Relaxed structures from a DFT study of Cl substituting for Al at the coincidence interface of RuAl(110) with N-terminated TiN(111)

They can include metastable forms and reference structures, such as a clean host or a free molecule. Learned potentials proposed many of the starting structures, and made any amorphous part.

A periodic cell (Al77ClN84Ru78Ti63), relaxed in r2SCAN with the first 68 atoms held:
303
Lattice="-2.9827 8.4365 0 -17.8964 -4.2182 0 0.0428 -0.6317 20.9972" pbc="T T T"
Ti -6.276 -0.769 17.341
Ti -1.321 0.802 17.264
Ti -15.205 1.019 17.34
Ti -4.257 1.421 17.283
Ti -18.213 1.636 17.342
Ti -11.225 5.445 17.327
Ti -3.301 6.458 17.33
Ti -16.229 -4.036 17.393
Ti -11.24 -2.417 17.398
Ti -17.233 -1.185 17.447
Ti -9.238 -0.168 17.371
Ti -12.188 0.432 17.402
Ti -7.21 2.055 17.411
Ti -16.2 3.789 17.416
Ti -5.223 4.242 17.444
Ti -8.235 4.855 17.353
Ti -6.272 7.06 17.384
Ti -14.247 -1.791 17.511
Ti -10.185 2.658 17.452
Ti -13.209 3.204 17.458
Ti -2.273 3.633 17.485
N -17.883 -4.485 18.329
N -19.894 1.172 18.316
N -3.921 3.05 18.325
N -17.866 3.3 18.32
N -6.909 3.782 18.322
N -18.877 -1.853 18.401
N -2.942 0.342 18.428
N -14.887 2.618 18.404
N -9.933 4.431 18.433
N -4.916 5.973 18.383
N -15.898 -2.361 18.492
N -10.828 -0.698 18.526
N -16.986 0.495 18.493
N -5.899 0.877 18.505
N -8.864 1.602 18.53
N -11.845 2.06 18.506
N -12.892 4.904 18.521
N -12.853 -2.908 18.565
N -7.933 -1.406 18.616
N -13.88 -0.031 18.613
N -7.905 6.545 18.618
Ru -12.301 -0.96 19.931
Ru -15.267 -0.964 19.99
Ru -9.402 -0.799 20.03
Ru -6.415 -0.804 19.986
Al -1.974 1.276 20.005
Ru -18.279 -0.886 20.083
Ru -3.489 -0.833 20.1
Al -13.861 1.266 20.127
Ru -9.4 3.31 20.069
Ru -12.399 3.364 20.076
Al -10.833 5.459 20.068
Al -16.813 -3.007 20.161
Al -10.811 -3.02 20.215
Al -19.839 1.221 20.199
Al -16.813 1.253 20.227
Al -10.934 1.277 20.153
Al -7.927 1.266 20.227
Al -4.974 1.277 20.187
Ru -18.278 3.332 20.22
Ru -3.528 3.348 20.229
Ru -15.349 3.351 20.187
Ru -6.46 3.392 20.171
Al -7.901 5.463 20.235
Al -4.966 5.511 20.235
Ru -3.383 7.598 20.181
Al -13.825 -3.034 20.267
Ru -18.413 -2.351 1.161
Ru -15.411 -2.353 1.212
Ru -12.379 -2.329 1.222
Al -13.906 -0.253 1.241
Al -16.874 -0.248 1.242
Ru -15.364 1.839 1.177
Ru -12.409 1.839 1.154
Ru -9.444 1.84 1.206
Ru -18.372 1.87 1.202
Ru -6.457 1.87 1.218
Ru -3.457 1.899 1.179
Al -13.862 3.976 1.241
Al -10.914 3.971 1.2
Ru -12.38 6.119 1.18
Ru -9.459 6.103 1.153
Ru -6.478 6.099 1.246
Ru -3.48 6.087 1.209
Al -10.926 -0.238 1.258
Al -7.909 -0.233 1.274
Al -4.964 -0.224 1.27
Al -2.029 -0.234 1.256
Al -19.903 3.976 1.303
Al -16.862 3.978 1.311
Al -7.976 3.978 1.273
Al -4.989 3.991 1.344
Al -1.935 3.99 1.263
Al -16.922 -2.343 3.31
Al -13.894 -2.345 3.326
Al -10.887 -2.347 3.323
Ru -18.383 -0.231 3.344
Ru -15.398 -0.237 3.329
Ru -12.404 -0.238 3.333
Al -19.875 1.882 3.334
Al -16.881 1.875 3.321
Al -13.894 1.869 3.308
Al -10.925 1.868 3.318
Al -7.931 1.874 3.339
Al -4.944 1.883 3.337
Al -1.99 1.88 3.323
Ru -15.373 3.983 3.337
Ru -12.392 3.978 3.306
Ru -9.443 3.981 3.328
Al -10.91 6.093 3.322
Al -7.965 6.092 3.331
Al -4.962 6.091 3.343
Ru -3.493 8.208 3.35
Ru -9.418 -0.236 3.353
Ru -6.442 -0.231 3.351
Ru -3.476 -0.227 3.356
Ru -18.381 3.99 3.354
Ru -6.465 3.981 3.374
Ru -3.457 3.984 3.367
Ru -18.405 -2.332 5.436
Ru -15.404 -2.34 5.403
Ru -12.38 -2.347 5.421
Ru -9.414 -2.337 5.434
Al -13.9 -0.222 5.434
Al -10.913 -0.224 5.449
Ru -18.388 1.897 5.448
Ru -15.388 1.897 5.429
Ru -12.411 1.881 5.415
Ru -9.411 1.886 5.42
Al -19.888 3.998 5.438
Al -16.868 3.996 5.441
Al -13.872 3.991 5.431
Ru -9.433 6.098 5.447
Ru -6.456 6.102 5.441
Al -16.898 -0.219 5.451
Al -7.909 -0.223 5.467
Al -4.963 -0.227 5.475
Al -1.999 -0.225 5.466
Ru -6.43 1.885 5.468
Ru -3.479 1.889 5.476
Al -10.931 3.986 5.454
Al -7.944 3.992 5.458
Al -4.948 3.997 5.47
Al -1.982 4 5.473
Ru -3.471 6.102 5.455
Al -16.91 -2.329 7.444
Al -13.884 -2.223 7.388
Al -10.866 -2.329 7.524
Ru -9.399 -0.229 7.55
Al -16.91 1.828 7.5
Al -13.917 1.87 7.5
Al -10.889 1.886 7.45
Al -7.9 1.888 7.524
Al -2.021 1.878 7.545
Al -10.918 6.088 7.53
Al -7.966 6.095 7.523
Al -4.948 6.105 7.536
Ru -3.49 -0.259 7.617
Ru -18.415 -0.204 7.607
Ru -15.405 -0.213 7.563
Ru -12.388 -0.214 7.593
Ru -6.418 -0.241 7.646
Ru -0.496 -0.243 7.567
Al -19.871 1.89 7.551
Al -4.959 1.887 7.595
Ru -18.339 3.974 7.605
Ru -15.38 3.976 7.634
Ru -12.439 3.973 7.591
Ru -9.422 3.996 7.577
Ru -6.431 4.023 7.591
Ru -3.471 4.019 7.639
Cl -16.871 4.324 9.305
Ru -15.479 -2.344 9.515
Ru -12.451 -2.369 9.578
Ru -18.379 -2.302 9.583
Al -10.853 -0.265 9.578
Al -16.894 -0.203 9.573
Al -13.928 -0.187 9.607
Al -7.934 -0.238 9.563
Al -2.03 -0.176 9.58
Ru -9.372 1.838 9.628
Ru -15.397 1.923 9.63
Ru -12.301 1.876 9.566
Al -10.871 3.95 9.594
Al -4.906 3.945 9.647
Al -19.961 4.036 9.569
Al -7.906 3.961 9.57
Ru -9.383 -2.365 9.692
Al -5.004 -0.235 9.73
Ru -6.435 1.915 9.726
Ru -3.433 1.861 9.722
Al -1.979 3.978 9.657
Ru -18.506 1.984 9.828
Al -13.789 3.944 9.81
Ru -9.424 6.024 9.809
Ru -6.436 6.029 9.767
Ru -3.544 6.179 9.876
N -7.941 -1.332 11.174
N -1.958 5.235 11.186
N -7.913 6.611 11.187
N -0.027 -0.347 11.268
N -2.955 0.304 11.274
N -16.778 0.458 11.349
N -3.997 3.145 11.296
N -6.982 3.602 11.271
N -9.948 4.332 11.285
N -5.018 5.892 11.272
N -18.85 -1.653 11.392
N -10.916 -0.75 11.43
N -5.912 0.776 11.359
N -14.866 2.821 11.367
N -17.905 3.262 11.442
N -12.893 4.872 11.37
N -12.853 -2.918 11.506
N -15.848 -2.356 11.475
N -13.851 -0.164 11.493
N -8.931 1.426 11.476
N -11.93 2.152 11.48
Ti -13.578 1.585 12.336
Ti -2.63 2 12.345
Ti -16.545 2.188 12.313
Ti -5.659 2.544 12.345
Ti -19.537 2.755 12.315
Ti -14.523 -3.46 12.419
Ti -17.523 -2.811 12.363
Ti -9.576 -1.846 12.42
Ti -15.52 -0.666 12.43
Ti -7.609 0.351 12.446
Ti -10.618 0.975 12.357
Ti -8.633 3.155 12.384
Ti -3.661 4.758 12.41
Ti -6.608 5.369 12.424
Ti -4.629 7.624 12.407
Ti -12.544 -1.245 12.457
Ti -4.622 -0.24 12.471
Ti -18.52 -0.048 12.463
Ti -11.588 3.787 12.51
Ti -14.544 4.417 12.508
Ti -9.569 5.975 12.454
N -1.315 0.838 13.645
N -5.282 4.226 13.64
N -3.301 6.443 13.628
N -6.281 7.032 13.643
N -16.227 -4.022 13.686
N -17.194 -1.192 13.692
N -6.28 -0.795 13.685
N -9.247 -0.188 13.721
N -15.205 1.029 13.71
N -4.29 1.439 13.659
N -18.2 1.632 13.665
N -7.262 2.021 13.682
N -10.238 2.629 13.718
N -13.215 3.23 13.74
N -2.298 3.649 13.654
N -16.203 3.826 13.729
N -8.254 4.835 13.651
N -11.228 5.464 13.694
N -11.216 -2.38 13.752
N -14.208 -1.808 13.753
N -12.223 0.432 13.751
Ti -17.866 -4.549 14.826
Ti -2.976 0.259 14.846
Ti -15.881 -2.311 14.934
Ti -18.886 -1.721 14.871
Ti -7.904 -1.326 14.91
Ti -10.861 -0.724 14.934
Ti -13.863 -0.139 14.948
Ti -16.855 0.479 14.905
Ti -5.951 0.876 14.89
Ti -19.869 1.099 14.877
Ti -8.914 1.496 14.928
Ti -11.898 2.096 14.946
Ti -14.87 2.697 14.921
Ti -3.945 3.101 14.861
Ti -17.855 3.274 14.882
Ti -6.93 3.708 14.869
Ti -9.897 4.328 14.909
Ti -4.985 5.927 14.871
Ti -7.938 6.53 14.887
Ti -12.888 -2.909 14.979
Ti -12.872 4.936 14.954
N -14.532 -3.44 16.129
N -17.535 -2.855 16.063
N -1.647 -0.854 16.051
N -4.619 -0.259 16.106
N -18.536 -0.065 16.101
N -7.592 0.37 16.147
N -13.547 1.545 16.148
N -2.633 1.975 16.056
N -16.538 2.158 16.108
N -5.609 2.578 16.083
N -19.533 2.788 16.057
N -8.582 3.184 16.117
N -11.558 3.765 16.142
N -3.623 4.773 16.062
N -6.598 5.394 16.083
N -9.566 6 16.112
N -9.568 -1.831 16.154
N -12.553 -1.252 16.192
N -15.543 -0.68 16.169
N -10.565 0.977 16.161
N -14.528 4.359 16.155

A periodic cell (Al77ClN84Ru78Ti63), relaxed in r2SCAN with the first 68 atoms held:
303
Lattice="-2.9827 8.4365 0 -17.8964 -4.2182 0 0.0428 -0.6317 20.9972" pbc="T T T"
Ti -6.276 -0.769 17.341
Ti -1.321 0.802 17.264
Ti -15.205 1.019 17.34
Ti -4.257 1.421 17.283
Ti -18.213 1.636 17.342
Ti -11.225 5.445 17.327
Ti -3.301 6.458 17.33
Ti -16.229 -4.036 17.393
Ti -11.24 -2.417 17.398
Ti -17.233 -1.185 17.447
Ti -9.238 -0.168 17.371
Ti -12.188 0.432 17.402
Ti -7.21 2.055 17.411
Ti -16.2 3.789 17.416
Ti -5.223 4.242 17.444
Ti -8.235 4.855 17.353
Ti -6.272 7.06 17.384
Ti -14.247 -1.791 17.511
Ti -10.185 2.658 17.452
Ti -13.209 3.204 17.458
Ti -2.273 3.633 17.485
N -17.883 -4.485 18.329
N -19.894 1.172 18.316
N -3.921 3.05 18.325
N -17.866 3.3 18.32
N -6.909 3.782 18.322
N -18.877 -1.853 18.401
N -2.942 0.342 18.428
N -14.887 2.618 18.404
N -9.933 4.431 18.433
N -4.916 5.973 18.383
N -15.898 -2.361 18.492
N -10.828 -0.698 18.526
N -16.986 0.495 18.493
N -5.899 0.877 18.505
N -8.864 1.602 18.53
N -11.845 2.06 18.506
N -12.892 4.904 18.521
N -12.853 -2.908 18.565
N -7.933 -1.406 18.616
N -13.88 -0.031 18.613
N -7.905 6.545 18.618
Ru -12.301 -0.96 19.931
Ru -15.267 -0.964 19.99
Ru -9.402 -0.799 20.03
Ru -6.415 -0.804 19.986
Al -1.974 1.276 20.005
Ru -18.279 -0.886 20.083
Ru -3.489 -0.833 20.1
Al -13.861 1.266 20.127
Ru -9.4 3.31 20.069
Ru -12.399 3.364 20.076
Al -10.833 5.459 20.068
Al -16.813 -3.007 20.161
Al -10.811 -3.02 20.215
Al -19.839 1.221 20.199
Al -16.813 1.253 20.227
Al -10.934 1.277 20.153
Al -7.927 1.266 20.227
Al -4.974 1.277 20.187
Ru -18.278 3.332 20.22
Ru -3.528 3.348 20.229
Ru -15.349 3.351 20.187
Ru -6.46 3.392 20.171
Al -7.901 5.463 20.235
Al -4.966 5.511 20.235
Ru -3.383 7.598 20.181
Al -13.825 -3.034 20.267
Ru -18.411 -2.357 1.167
Ru -15.412 -2.361 1.216
Ru -12.381 -2.337 1.225
Al -16.875 -0.256 1.242
Al -13.908 -0.263 1.242
Ru -15.365 1.83 1.175
Ru -12.411 1.83 1.151
Ru -9.443 1.833 1.202
Ru -18.373 1.863 1.202
Ru -6.456 1.863 1.217
Ru -3.455 1.892 1.18
Al -13.863 3.969 1.238
Al -10.916 3.964 1.201
Ru -12.382 6.111 1.181
Ru -9.459 6.095 1.152
Ru -6.477 6.094 1.246
Ru -3.479 6.079 1.21
Al -10.927 -0.247 1.259
Al -7.909 -0.241 1.274
Al -4.963 -0.231 1.269
Al -2.026 -0.24 1.258
Al -19.906 3.969 1.302
Al -16.864 3.971 1.312
Al -7.971 3.971 1.271
Al -4.988 3.984 1.345
Al -1.934 3.982 1.264
Al -16.914 -2.359 3.327
Al -13.9 -2.362 3.337
Al -10.896 -2.362 3.334
Ru -15.404 -0.254 3.333
Ru -12.409 -0.256 3.335
Ru -18.379 -0.25 3.348
Ru -6.44 -0.244 3.349
Al -19.873 1.867 3.335
Al -16.887 1.862 3.313
Al -13.9 1.852 3.305
Al -10.921 1.853 3.308
Al -7.93 1.86 3.336
Al -4.942 1.869 3.338
Al -1.987 1.866 3.328
Ru -15.375 3.965 3.333
Ru -12.399 3.962 3.303
Ru -9.438 3.968 3.319
Al -10.911 6.078 3.321
Al -7.963 6.08 3.329
Al -4.96 6.079 3.344
Ru -9.418 -0.253 3.351
Ru -3.474 -0.24 3.355
Ru -18.388 3.974 3.354
Ru -6.462 3.968 3.375
Ru -3.455 3.97 3.368
Ru -3.489 8.195 3.356
Ru -18.402 -2.358 5.449
Ru -15.4 -2.36 5.434
Ru -12.401 -2.386 5.441
Ru -9.41 -2.376 5.435
Al -13.902 -0.269 5.438
Al -10.913 -0.263 5.44
Ru -18.384 1.852 5.448
Ru -15.411 1.858 5.422
Ru -12.406 1.857 5.394
Ru -9.41 1.86 5.413
Al -16.888 3.963 5.427
Al -13.89 3.956 5.432
Al -10.915 3.961 5.424
Ru -9.428 6.082 5.442
Ru -6.454 6.081 5.44
Al -16.896 -0.256 5.47
Al -7.91 -0.249 5.462
Al -4.961 -0.245 5.472
Al -2 -0.247 5.464
Ru -6.429 1.866 5.465
Ru -3.475 1.867 5.48
Al -19.876 3.972 5.454
Al -7.946 3.971 5.456
Al -4.945 3.976 5.473
Al -1.982 3.969 5.479
Ru -3.466 6.08 5.455
Al -13.914 1.744 7.401
Al -10.893 1.849 7.428
Al -16.91 -2.366 7.485
Al -13.872 -2.354 7.505
Al -10.863 -2.309 7.508
Ru -9.394 -0.246 7.545
Al -16.916 1.846 7.534
Al -7.9 1.87 7.518
Al -10.909 6.082 7.522
Al -7.968 6.072 7.521
Al -4.949 6.076 7.536
Ru -12.39 -0.26 7.572
Ru -6.414 -0.255 7.643
Ru -3.493 -0.28 7.615
Ru -0.51 -0.275 7.568
Ru -18.413 -0.229 7.618
Ru -15.4 -0.249 7.601
Al -19.861 1.872 7.553
Al -4.958 1.871 7.592
Al -2.013 1.855 7.556
Ru -18.35 3.97 7.561
Ru -15.383 3.96 7.611
Ru -12.437 3.969 7.612
Ru -9.439 3.974 7.567
Ru -6.436 4.001 7.589
Ru -3.465 3.999 7.644
Cl -13.92 3.573 9.302
Ru -12.28 1.885 9.531
Al -19.9 4.011 9.52
Ru -18.378 -2.384 9.614
Ru -12.422 -2.419 9.63
Ru -15.456 -2.349 9.586
Al -16.922 -0.291 9.563
Al -13.851 -0.287 9.612
Al -10.881 -0.309 9.57
Al -7.936 -0.257 9.56
Al -2.041 -0.219 9.582
Ru -9.384 1.804 9.612
Al -10.823 3.948 9.625
Al -7.916 3.933 9.563
Al -4.903 3.924 9.641
Ru -9.323 -2.386 9.714
Al -4.999 -0.249 9.727
Ru -3.435 1.836 9.721
Ru -6.437 1.895 9.725
Al -1.97 3.926 9.676
Al -16.989 4.011 9.667
Ru -18.464 1.935 9.809
Ru -15.509 1.908 9.786
Ru -9.413 6.023 9.813
Ru -6.433 5.999 9.766
Ru -3.531 6.156 9.866
N -7.928 -1.329 11.185
N -0.011 -0.311 11.224
N -1.961 5.241 11.182
N -7.905 6.617 11.181
N -2.95 0.304 11.274
N -16.716 0.525 11.257
N -3.996 3.147 11.289
N -17.869 3.339 11.333
N -6.975 3.61 11.265
N -9.924 4.343 11.305
N -5.012 5.909 11.269
N -18.853 -1.618 11.385
N -10.927 -0.751 11.428
N -5.907 0.779 11.363
N -12.834 4.942 11.435
N -12.887 -2.982 11.453
N -15.88 -2.309 11.486
N -13.854 -0.167 11.494
N -8.934 1.435 11.473
N -11.934 2.157 11.484
N -14.922 2.725 11.545
Ti -10.629 0.988 12.337
Ti -2.636 2.004 12.339
Ti -5.654 2.554 12.345
Ti -19.516 2.792 12.298
Ti -14.537 -3.414 12.421
Ti -17.545 -2.791 12.385
Ti -9.551 -1.818 12.431
Ti -7.599 0.365 12.443
Ti -13.571 1.571 12.359
Ti -16.541 2.172 12.408
Ti -8.627 3.153 12.388
Ti -14.473 4.419 12.429
Ti -3.655 4.776 12.395
Ti -6.599 5.375 12.428
Ti -4.609 7.629 12.399
Ti -12.534 -1.247 12.462
Ti -15.528 -0.646 12.454
Ti -4.616 -0.233 12.469
Ti -18.563 -0.029 12.463
Ti -11.602 3.818 12.487
Ti -9.556 5.982 12.468
N -1.317 0.849 13.64
N -2.3 3.662 13.648
N -5.278 4.233 13.637
N -3.295 6.457 13.609
N -6.276 7.039 13.642
N -16.23 -4.013 13.675
N -11.219 -2.382 13.738
N -14.209 -1.805 13.745
N -17.202 -1.171 13.689
N -6.275 -0.787 13.689
N -9.243 -0.177 13.728
N -12.221 0.424 13.746
N -15.21 1.025 13.736
N -4.285 1.446 13.656
N -18.211 1.658 13.652
N -7.259 2.028 13.682
N -10.236 2.633 13.718
N -13.214 3.24 13.745
N -16.213 3.843 13.745
N -8.248 4.839 13.654
N -11.213 5.471 13.71
Ti -17.87 -4.54 14.82
Ti -2.97 0.265 14.842
Ti -15.887 -2.306 14.936
Ti -18.88 -1.708 14.866
Ti -7.899 -1.319 14.918
Ti -10.863 -0.719 14.934
Ti -16.872 0.487 14.912
Ti -5.945 0.883 14.888
Ti -19.867 1.12 14.865
Ti -8.908 1.495 14.933
Ti -11.893 2.091 14.945
Ti -14.869 2.709 14.932
Ti -3.94 3.116 14.855
Ti -17.873 3.291 14.879
Ti -6.931 3.712 14.869
Ti -9.892 4.328 14.91
Ti -12.879 4.943 14.949
Ti -4.981 5.932 14.867
Ti -7.936 6.535 14.89
Ti -12.892 -2.916 14.968
Ti -13.877 -0.138 14.951
N -1.645 -0.85 16.048
N -14.535 -3.433 16.128
N -17.54 -2.849 16.063
N -4.615 -0.256 16.105
N -18.543 -0.06 16.104
N -7.588 0.374 16.15
N -13.547 1.549 16.149
N -2.634 1.981 16.053
N -16.545 2.165 16.109
N -5.603 2.582 16.081
N -19.537 2.795 16.058
N -8.58 3.187 16.118
N -11.557 3.766 16.139
N -3.625 4.779 16.06
N -6.594 5.397 16.081
N -9.564 6 16.113
N -9.565 -1.829 16.155
N -12.553 -1.252 16.189
N -15.549 -0.677 16.171
N -10.563 0.979 16.161
N -14.529 4.364 16.155

A periodic cell (Al77ClN84Ru78Ti63), relaxed in r2SCAN with the first 68 atoms held:
303
Lattice="-2.9827 8.4365 0 -17.8964 -4.2182 0 0.0428 -0.6317 20.9972" pbc="T T T"
Ti -6.276 -0.769 17.341
Ti -1.321 0.802 17.264
Ti -15.205 1.019 17.34
Ti -4.257 1.421 17.283
Ti -18.213 1.636 17.342
Ti -11.225 5.445 17.327
Ti -3.301 6.458 17.33
Ti -16.229 -4.036 17.393
Ti -11.24 -2.417 17.398
Ti -17.233 -1.185 17.447
Ti -9.238 -0.168 17.371
Ti -12.188 0.432 17.402
Ti -7.21 2.055 17.411
Ti -16.2 3.789 17.416
Ti -5.223 4.242 17.444
Ti -8.235 4.855 17.353
Ti -6.272 7.06 17.384
Ti -14.247 -1.791 17.511
Ti -10.185 2.658 17.452
Ti -13.209 3.204 17.458
Ti -2.273 3.633 17.485
N -17.883 -4.485 18.329
N -19.894 1.172 18.316
N -3.921 3.05 18.325
N -17.866 3.3 18.32
N -6.909 3.782 18.322
N -18.877 -1.853 18.401
N -2.942 0.342 18.428
N -14.887 2.618 18.404
N -9.933 4.431 18.433
N -4.916 5.973 18.383
N -15.898 -2.361 18.492
N -10.828 -0.698 18.526
N -16.986 0.495 18.493
N -5.899 0.877 18.505
N -8.864 1.602 18.53
N -11.845 2.06 18.506
N -12.892 4.904 18.521
N -12.853 -2.908 18.565
N -7.933 -1.406 18.616
N -13.88 -0.031 18.613
N -7.905 6.545 18.618
Ru -12.301 -0.96 19.931
Ru -15.267 -0.964 19.99
Ru -9.402 -0.799 20.03
Ru -6.415 -0.804 19.986
Al -1.974 1.276 20.005
Ru -18.279 -0.886 20.083
Ru -3.489 -0.833 20.1
Al -13.861 1.266 20.127
Ru -9.4 3.31 20.069
Ru -12.399 3.364 20.076
Al -10.833 5.459 20.068
Al -16.813 -3.007 20.161
Al -10.811 -3.02 20.215
Al -19.839 1.221 20.199
Al -16.813 1.253 20.227
Al -10.934 1.277 20.153
Al -7.927 1.266 20.227
Al -4.974 1.277 20.187
Ru -18.278 3.332 20.22
Ru -3.528 3.348 20.229
Ru -15.349 3.351 20.187
Ru -6.46 3.392 20.171
Al -7.901 5.463 20.235
Al -4.966 5.511 20.235
Ru -3.383 7.598 20.181
Al -13.825 -3.034 20.267
Ru -18.413 -2.352 1.159
Ru -15.413 -2.354 1.216
Ru -12.386 -2.33 1.227
Al -13.913 -0.254 1.243
Al -16.873 -0.249 1.24
Ru -15.367 1.84 1.181
Ru -12.417 1.838 1.156
Ru -9.454 1.839 1.203
Ru -18.373 1.871 1.204
Ru -6.463 1.869 1.213
Ru -3.46 1.899 1.173
Al -13.868 3.977 1.244
Al -10.925 3.971 1.201
Ru -12.389 6.117 1.183
Ru -9.465 6.102 1.151
Ru -6.481 6.102 1.244
Ru -3.482 6.088 1.209
Al -10.936 -0.24 1.26
Al -7.918 -0.235 1.274
Al -4.971 -0.226 1.27
Al -2.03 -0.234 1.259
Al -19.902 3.976 1.306
Al -16.865 3.978 1.317
Al -7.983 3.979 1.27
Al -4.995 3.993 1.339
Al -1.936 3.99 1.262
Al -16.921 -2.346 3.319
Al -13.903 -2.347 3.338
Al -10.906 -2.348 3.334
Ru -18.377 -0.228 3.34
Ru -15.407 -0.237 3.337
Ru -12.421 -0.239 3.341
Ru -6.458 -0.231 3.345
Al -19.877 1.884 3.338
Al -16.886 1.881 3.325
Al -13.906 1.868 3.319
Al -10.943 1.867 3.322
Al -7.953 1.873 3.325
Al -4.955 1.882 3.327
Al -1.987 1.88 3.309
Ru -12.411 3.974 3.318
Ru -9.463 3.981 3.32
Al -10.925 6.092 3.323
Al -7.976 6.094 3.33
Al -4.971 6.096 3.349
Ru -9.437 -0.24 3.352
Ru -3.484 -0.226 3.352
Ru -18.385 3.992 3.367
Ru -15.38 3.982 3.35
Ru -6.477 3.981 3.361
Ru -3.462 3.986 3.355
Ru -3.491 8.206 3.354
Ru -9.436 -2.352 5.44
Ru -18.412 -2.328 5.434
Ru -15.407 -2.337 5.426
Ru -12.405 -2.345 5.443
Ru -15.409 1.882 5.445
Ru -12.435 1.878 5.429
Ru -9.435 1.875 5.416
Ru -6.465 1.885 5.441
Al -7.98 3.987 5.425
Al -4.965 3.992 5.441
Al -1.977 4.003 5.445
Ru -9.455 6.095 5.445
Ru -6.478 6.085 5.449
Al -16.909 -0.223 5.468
Al -13.918 -0.234 5.458
Al -10.932 -0.233 5.452
Al -7.931 -0.234 5.46
Al -4.979 -0.236 5.452
Al -2.009 -0.229 5.453
Ru -18.384 1.899 5.454
Ru -3.475 1.899 5.452
Al -19.893 3.998 5.456
Al -16.871 3.997 5.472
Al -13.904 3.982 5.471
Al -10.945 3.978 5.46
Ru -3.469 6.091 5.461
Al -4.984 1.775 7.447
Al -16.93 -2.306 7.476
Al -13.89 -2.323 7.497
Al -10.885 -2.348 7.541
Ru -9.417 -0.25 7.546
Al -13.957 1.874 7.533
Al -10.898 1.867 7.458
Al -7.932 1.869 7.502
Al -2.033 1.898 7.53
Al -10.934 6.07 7.526
Al -7.99 6.109 7.521
Al -4.953 6.192 7.505
Ru -18.455 -0.172 7.598
Ru -15.426 -0.216 7.588
Ru -12.414 -0.226 7.586
Ru -3.517 -0.238 7.606
Ru -0.525 -0.197 7.568
Al -19.882 1.94 7.556
Al -16.922 1.903 7.551
Ru -18.377 4.021 7.579
Ru -15.38 3.996 7.634
Ru -12.433 3.955 7.615
Ru -9.416 3.986 7.579
Ru -6.446 4.044 7.606
Ru -6.448 -0.251 7.651
Ru -3.501 4.07 7.676
Cl -5.01 3.693 9.263
Al -19.928 4.081 9.535
Ru -12.462 -2.37 9.618
Ru -18.432 -2.301 9.597
Ru -15.48 -2.309 9.575
Al -10.881 -0.29 9.558
Al -7.96 -0.255 9.571
Al -16.943 -0.225 9.563
Al -13.911 -0.216 9.594
Al -2.085 -0.159 9.569
Ru -9.367 1.808 9.628
Ru -12.318 1.866 9.571
Al -10.879 3.932 9.604
Al -16.934 4.026 9.644
Al -8 3.966 9.63
Ru -9.381 -2.389 9.699
Al -4.996 -0.258 9.742
Ru -15.467 1.895 9.708
Ru -6.421 1.938 9.682
Ru -3.489 1.948 9.746
Al -1.948 3.997 9.686
Ru -6.445 6.035 9.745
Ru -18.482 1.995 9.787
Al -13.875 3.944 9.787
Ru -9.451 6.032 9.817
Ru -3.525 6.278 9.867
N -7.938 -1.34 11.184
N -2.971 0.331 11.248
N -1.953 5.235 11.193
N -7.91 6.615 11.182
N -16.75 0.484 11.321
N -17.832 3.346 11.311
N -7.016 3.605 11.276
N -9.936 4.33 11.279
N -5.003 5.916 11.253
N -2.974 8.087 11.256
N -18.827 -1.649 11.425
N -10.929 -0.773 11.407
N -5.934 0.783 11.35
N -14.857 2.836 11.397
N -12.9 4.863 11.368
N -12.869 -2.972 11.466
N -15.855 -2.32 11.484
N -13.84 -0.184 11.477
N -8.934 1.418 11.487
N -11.92 2.156 11.473
N -3.899 3.059 11.462
Ti -10.621 0.96 12.346
Ti -13.566 1.572 12.318
Ti -5.634 2.553 12.31
Ti -19.482 2.767 12.294
Ti -14.514 -3.423 12.418
Ti -17.511 -2.815 12.372
Ti -9.573 -1.857 12.419
Ti -2.585 1.974 12.397
Ti -16.498 2.168 12.356
Ti -8.631 3.146 12.398
Ti -3.652 4.756 12.36
Ti -6.593 5.379 12.393
Ti -4.58 7.606 12.391
Ti -12.538 -1.257 12.467
Ti -15.512 -0.65 12.454
Ti -4.617 -0.242 12.475
Ti -18.504 -0.043 12.473
Ti -7.611 0.35 12.461
Ti -11.586 3.783 12.513
Ti -14.517 4.4 12.534
Ti -9.569 5.973 12.462
N -18.183 1.657 13.64
N -5.276 4.232 13.627
N -8.248 4.837 13.65
N -3.281 6.444 13.608
N -6.276 7.035 13.634
N -16.214 -4.023 13.677
N -11.216 -2.38 13.75
N -14.201 -1.808 13.748
N -17.186 -1.188 13.699
N -6.275 -0.794 13.684
N -9.251 -0.19 13.719
N -12.22 0.425 13.741
N -1.295 0.823 13.66
N -15.195 1.043 13.701
N -4.288 1.429 13.679
N -7.255 2.022 13.68
N -10.241 2.625 13.72
N -13.208 3.225 13.744
N -2.272 3.658 13.671
N -16.198 3.834 13.738
N -11.224 5.462 13.694
Ti -17.862 -4.542 14.823
Ti -2.968 0.253 14.849
Ti -15.873 -2.308 14.936
Ti -18.863 -1.72 14.886
Ti -7.9 -1.324 14.908
Ti -10.858 -0.722 14.928
Ti -13.871 -0.134 14.939
Ti -16.86 0.493 14.904
Ti -5.948 0.88 14.886
Ti -19.864 1.116 14.864
Ti -8.92 1.494 14.936
Ti -11.898 2.095 14.938
Ti -14.858 2.698 14.93
Ti -3.937 3.105 14.867
Ti -17.851 3.286 14.87
Ti -6.928 3.707 14.867
Ti -9.898 4.327 14.912
Ti -4.985 5.93 14.859
Ti -7.938 6.528 14.885
Ti -12.885 -2.906 14.982
Ti -12.87 4.942 14.954
N -1.639 -0.857 16.049
N -14.528 -3.435 16.13
N -17.527 -2.854 16.07
N -4.614 -0.26 16.103
N -18.534 -0.061 16.102
N -7.591 0.371 16.147
N -13.545 1.545 16.15
N -2.627 1.975 16.056
N -16.536 2.163 16.109
N -5.605 2.58 16.081
N -19.525 2.789 16.056
N -8.581 3.184 16.116
N -11.556 3.762 16.141
N -3.619 4.777 16.056
N -6.591 5.393 16.078
N -9.565 5.999 16.112
N -9.565 -1.83 16.155
N -12.552 -1.25 16.191
N -15.541 -0.677 16.17
N -10.565 0.975 16.162
N -14.524 4.361 16.158
